Relaxed structures: Pm-3m SrMg(100) on I41/amd Mo2N(001)

5 cells of SrMg(100) on 5 of Mo2N(001), with [01-2] along [120]; the film is strained by +1.8% and +1.8% in the plane and −2.2% along its normal. The learned potential PET-MAD placed the film on the substrate, for up to three pairs of terminations. DFT then relaxed up to 6 Å on each side of the interface, with the rest of the substrate held and the rest of the film rigid, and the same atoms of each slab alone.

The interface (15 Mg, 60 Mo, 30 N and 15 Sr atoms), relaxed in r2SCAN+rVV10:
120
Lattice="4.2552 8.5105 0 -8.5105 4.2552 0 0 0 34.56" pbc="T T F"
N -0.026 2.052 6.609
N -4.282 6.308 6.609
N -0.027 6.308 6.609
N -4.282 10.563 6.609
N -0.026 10.563 6.609
Mo -2.152 2.256 6.904
Mo -6.408 6.511 6.904
Mo -2.152 6.511 6.904
Mo 2.103 6.511 6.904
Mo -2.152 10.766 6.904
Mo -4.269 4.224 6.951
Mo -0.014 4.224 6.951
Mo -4.269 8.479 6.951
Mo -0.014 8.479 6.951
Mo -4.269 12.735 6.951
Mo -6.407 4.263 8.661
Mo -2.152 4.263 8.661
Mo 2.103 4.263 8.661
Mo -2.152 8.518 8.661
Mo 2.103 8.518 8.661
Mo -0.029 2.08 8.778
Mo -4.285 6.335 8.778
Mo -0.029 6.335 8.778
Mo -4.285 10.59 8.778
Mo -0.029 10.59 8.778
N -2.166 2.107 8.901
N -6.421 6.362 8.901
N -2.166 6.362 8.901
N 2.089 6.362 8.901
N -2.166 10.617 8.901
Mo -0.034 0.022 10.706
Mo -4.289 4.277 10.706
Mo -0.034 4.277 10.706
Mo -4.289 8.533 10.706
Mo -0.034 8.532 10.706
N -6.433 4.256 10.787
N -2.177 4.256 10.787
N 2.078 4.256 10.787
N -2.177 8.511 10.787
N 2.078 8.511 10.787
Mo -2.11 2.131 10.971
Mo -6.366 6.386 10.971
Mo -2.11 6.386 10.971
Mo 2.145 6.386 10.971
Mo -2.11 10.641 10.971
Mo 0.004 2.13 12.579
Mo -4.276 6.385 12.581
Mo -0.005 6.389 12.606
Mo -4.264 10.639 12.595
Mo -0.011 10.636 12.607
N -4.24 4.25 12.818
N -8.505 4.255 12.816
N 0.005 4.263 12.818
N -4.239 8.513 12.815
N 0.01 8.512 12.831
Mo -6.372 4.254 12.876
Mo -2.118 4.253 12.886
Mo -6.375 8.509 12.873
Mo -2.108 8.513 12.88
Mo 2.129 8.504 12.88
N -0.01 2.133 14.632
N -4.241 6.382 14.634
Mo -6.386 6.388 14.698
N 0.004 6.391 14.69
N -4.252 10.641 14.665
N 0.003 10.634 14.692
Mo -2.113 2.137 14.842
Mo -2.134 6.384 14.842
Mo 2.137 6.395 14.823
Mo -2.132 10.638 14.828
Mo 0.003 0.004 14.937
Mo -4.236 4.244 14.942
Mo 0.019 4.273 14.942
Mo -4.218 8.51 14.935
Mo 0.02 8.513 14.973
Mo -0.022 2.152 16.704
Mo -6.387 4.265 16.659
Mo -2.115 4.259 16.721
N -6.363 6.387 16.724
Mo -4.191 6.368 16.706
Mo -6.348 8.511 16.659
Mo -2.108 8.514 16.729
Mo 2.13 8.514 16.727
Mo -4.231 10.637 16.743
Mo -4.238 2.126 16.773
Mo 0.024 6.395 16.77
N -2.134 2.128 16.95
N 2.149 6.403 16.92
N -2.106 10.626 16.926
N -2.082 6.391 16.95
Mg -0.041 0.084 18.616
Mg -4.335 4.227 18.631
Mg 0.112 4.302 18.62
Mg -4.179 8.421 18.635
Mg -6.379 6.389 18.858
Sr 2.305 6.126 19.631
Sr -2.262 10.91 19.646
Sr -1.858 2.298 19.659
Sr -2.346 6.21 19.671
Sr 0.026 8.517 19.762
Mg -6.188 6.355 21.852
Mg -3.934 3.277 21.951
Mg -0.219 5.295 21.972
Mg 3.287 8.201 21.967
Mg -3.16 8.784 21.973
Sr -0.764 2.549 24.005
Sr -6.722 3.4 24.005
Sr -3.317 5.953 24.005
Sr 0.087 8.507 24.005
Sr -5.871 9.358 24.005
Mg -3.745 2.971 26.026
Mg -0.341 5.524 26.026
Mg -6.298 6.375 26.026
Mg 3.063 8.077 26.026
Mg -2.894 8.928 26.026
Sr -0.77 2.546 28.07
Sr -6.727 3.397 28.07
Sr -3.323 5.95 28.07
Sr 0.081 8.503 28.07
Sr -5.876 9.354 28.07

The strained slab of Pm-3m SrMg(100) alone (15 Mg and 15 Sr atoms), relaxed in r2SCAN+rVV10:
30
Lattice="4.2552 8.5105 0 -8.5105 4.2552 0 0 0 24" pbc="T T F"
Mg -3.682 2.983 6.861
Mg -0.277 5.536 6.861
Mg -6.235 6.387 6.861
Mg 3.127 8.089 6.861
Mg -2.831 8.941 6.861
Sr -0.703 2.558 8.848
Sr -6.66 3.409 8.848
Sr -3.256 5.963 8.848
Sr 0.148 8.516 8.848
Sr -5.809 9.367 8.848
Mg -3.681 2.984 10.966
Mg -0.277 5.537 10.966
Mg -6.234 6.389 10.966
Mg 3.127 8.091 10.966
Mg -2.83 8.942 10.966
Sr -0.702 2.559 12.977
Sr -6.66 3.41 12.977
Sr -3.256 5.964 12.977
Sr 0.148 8.517 12.977
Sr -5.809 9.368 12.977
Mg -3.683 2.981 14.997
Mg -0.279 5.534 14.997
Mg -6.237 6.385 14.997
Mg 3.125 8.087 14.997
Mg -2.832 8.938 14.997
Sr -0.708 2.556 17.042
Sr -6.665 3.407 17.042
Sr -3.261 5.96 17.042
Sr 0.143 8.513 17.042
Sr -5.814 9.364 17.042

The interface (15 Mg, 60 Mo, 30 N and 15 Sr atoms), relaxed in r2SCAN+rVV10:
120
Lattice="4.2552 8.5105 0 -8.5105 4.2552 0 0 0 36" pbc="T T F"
N -0.026 2.052 6.533
N -4.282 6.308 6.533
N -0.027 6.308 6.533
N -4.282 10.563 6.533
N -0.026 10.563 6.533
Mo -2.152 2.256 6.828
Mo -6.408 6.511 6.828
Mo -2.152 6.511 6.828
Mo 2.103 6.511 6.828
Mo -2.152 10.766 6.828
Mo -4.269 4.224 6.876
Mo -0.014 4.224 6.876
Mo -4.269 8.479 6.876
Mo -0.014 8.479 6.876
Mo -4.269 12.735 6.876
Mo -6.407 4.263 8.585
Mo -2.152 4.263 8.585
Mo 2.103 4.263 8.585
Mo -2.152 8.518 8.585
Mo 2.103 8.518 8.585
Mo -0.029 2.08 8.703
Mo -4.285 6.335 8.703
Mo -0.029 6.335 8.703
Mo -4.285 10.59 8.703
Mo -0.029 10.59 8.703
N -2.166 2.107 8.825
N -6.421 6.362 8.825
N -2.166 6.362 8.825
N 2.089 6.362 8.825
N -2.166 10.617 8.825
Mo -0.034 0.022 10.63
Mo -4.289 4.277 10.63
Mo -0.034 4.277 10.63
Mo -4.289 8.533 10.63
Mo -0.034 8.532 10.63
N -6.433 4.256 10.711
N -2.177 4.256 10.711
N 2.078 4.256 10.711
N -2.177 8.511 10.711
N 2.078 8.511 10.711
Mo -2.11 2.131 10.895
Mo -6.366 6.386 10.895
Mo -2.11 6.386 10.895
Mo 2.145 6.386 10.895
Mo -2.11 10.641 10.895
Mo -0.012 2.129 12.521
Mo -4.266 6.385 12.535
Mo -0.016 6.378 12.49
Mo -4.256 10.645 12.492
Mo -0.008 10.641 12.537
N -8.497 4.26 12.728
N -0.014 4.256 12.726
N -4.252 8.507 12.738
N -0.002 8.522 12.74
Mo -6.352 4.25 12.796
N -4.255 4.259 12.799
Mo -2.16 4.261 12.798
Mo -6.381 8.504 12.803
Mo -2.126 8.511 12.795
Mo 2.122 8.519 12.802
N -0.01 2.129 14.615
N -4.268 6.369 14.646
N -0.034 6.393 14.554
Mo 2.122 6.39 14.608
N -4.234 10.636 14.558
N -4.257 2.149 14.652
Mo -2.152 2.133 14.792
Mo -6.368 6.392 14.784
Mo -2.139 6.39 14.767
Mo -2.122 10.644 14.771
Mo -0.023 4.238 14.851
Mo -8.487 4.275 14.856
Mo -4.228 8.512 14.869
Mo -0.019 8.514 14.874
Mo -4.247 4.258 14.985
Mo 2.129 4.316 16.515
Mo 2.111 8.459 16.524
Mo 0.019 2.134 16.64
Mo 0.073 6.351 16.562
Mo -2.142 8.513 16.626
Mo -4.315 10.667 16.569
Mo -2.082 4.236 16.669
Mo -6.439 4.284 16.669
Mo -4.209 6.448 16.708
Mo -0.014 10.58 16.715
N 2.135 6.388 16.752
N -2.114 2.085 16.921
N -6.366 6.439 16.914
N -2.068 6.381 16.898
N -2.165 10.648 16.894
Sr -1.721 1.089 19.405
Sr -1.094 6.816 19.441
Sr -6.687 7.452 19.401
Sr -3.05 10.302 19.436
Sr -4.213 4.279 19.473
Mg 2.179 6.409 21.536
Mg -1.19 3.869 21.648
Mg -7.21 4.709 21.665
Mg -3.828 7.294 21.688
Mg -0.321 9.791 21.687
Sr -1.645 0.871 23.683
Sr -4.2 4.288 23.691
Sr -0.792 6.841 23.674
Sr -6.758 7.704 23.683
Sr -3.353 10.244 23.674
Mg -1.221 3.862 25.78
Mg -7.178 4.713 25.78
Mg 2.183 6.415 25.78
Mg -3.774 7.266 25.78
Mg -0.37 9.82 25.78
Sr -1.649 0.883 27.838
Sr -4.202 4.287 27.838
Sr -0.798 6.84 27.838
Sr -6.755 7.691 27.838
Sr -3.351 10.244 27.838
Mg -1.223 3.858 29.777
Mg -7.181 4.709 29.777
Mg 2.181 6.411 29.777
Mg -3.776 7.262 29.777
Mg -0.372 9.815 29.777

The strained slab of Pm-3m SrMg(100) alone (15 Mg and 15 Sr atoms), relaxed in r2SCAN+rVV10:
30
Lattice="4.2552 8.5105 0 -8.5105 4.2552 0 0 0 24" pbc="T T F"
Sr -1.592 0.886 6.89
Sr -4.147 4.288 6.896
Sr -0.742 6.84 6.892
Sr -6.694 7.695 6.893
Sr -3.292 10.248 6.896
Mg -1.165 3.861 8.924
Mg -7.126 4.718 8.925
Mg 2.237 6.421 8.924
Mg -3.717 7.268 8.924
Mg -0.311 9.818 8.924
Sr -1.591 0.886 11.005
Sr -4.144 4.29 11.003
Sr -0.741 6.842 11.004
Sr -6.696 7.696 11.004
Sr -3.292 10.248 11.004
Mg -1.165 3.865 13.04
Mg -7.122 4.716 13.04
Mg 2.239 6.418 13.04
Mg -3.718 7.269 13.04
Mg -0.314 9.822 13.04
Sr -1.593 0.886 15.098
Sr -4.146 4.29 15.098
Sr -0.741 6.843 15.098
Sr -6.699 7.694 15.098
Sr -3.295 10.247 15.098
Mg -1.167 3.861 17.038
Mg -7.125 4.712 17.038
Mg 2.237 6.414 17.038
Mg -3.72 7.265 17.038
Mg -0.316 9.818 17.038
